MgCdAgInS4 (Cm)

This crystal was built from Mg2AgInS4 (Cm; itself a constructed crystal) by replacing 50% of the Mg by Cd in an ordered pattern.

r2SCAN: meta-GGA DFT (VASP), gave the structure
HSE06: hybrid DFT (VASP), relaxed for itself
PBEsol: plane-wave DFT (VASP), relaxed for itself

Computing times, on virtual CPUs of a shared Intel Xeon server
Method | k-points | One run
r2SCAN (VASP) | 6×4×6 | not given
PBEsol (VASP) | 6×4×6 | not given
MS2 (GPAW) | 6×4×6 | 5.7 min on 6 CPUs
LMBJ (VASP) | 6×4×6 | not given
HSEsol (VASP) | 4×2×4 | not given
HSE06 (VASP) | 4×2×4 | not given
One run is the wall time to compute the 8-atom cell from scratch, at fixed geometry with those k-points, plus any analysis of its bands, orbitals and charges, which differs between methods. Semilocal runs correct the energies, forces and stresses of HSE06 (VASP) for a coarse k-mesh, and a single run's time leaves them out.

The formation energy's elemental references include the S8 molecule. The HSE06 k-mesh is coarse, which can put its gap about 0.05 eV off.

Property | r2SCAN | HSE06 | PBEsol
Band gap (eV) | 0.85 | 1.55 | 0.38
Formation energy (eV/atom) | −0.880 | −0.825 | −0.704
Volume per atom (Å³) | 24.26 | 24.41 | 23.73
Bulk modulus (GPa) | 57 | n/a | 58
Harmonic-mean electron mass (m_e) | 0.181 | n/a | 0.119
Shear modulus (GPa) | 16 | n/a | 16

In r2SCAN the gap is direct; the valence edge is mainly S p and Ag d; the conduction edge is mainly In s and S s. LMBJ in the program VASP disagrees on the harmonic-mean electron mass, giving 0.291 m_e.

At 0 K, PBEsol finds no imaginary vibration at the zone centre.

{"space_group": "Cm (No. 8)", "abc_angstrom": [15.014, 4.098, 7.11], "angles": [90, 117.45, 90], "sites": [["Cd", "2a", 0.2312, 0, 0.5714], ["Mg", "2a", 0.7379, 0, 0.0882], ["S", "2a", 0.1865, 0, 0.1865], ["S", "2a", 0.42, 0, 0.7822], ["S", "2a", 0.6667, 0, 0.6942], ["S", "2a", 0.9265, 0, 0.2814], ["Ag", "2a", 0.9984, 0, 0.0078], ["In", "2a", 0.4778, 0, 0.5157]]}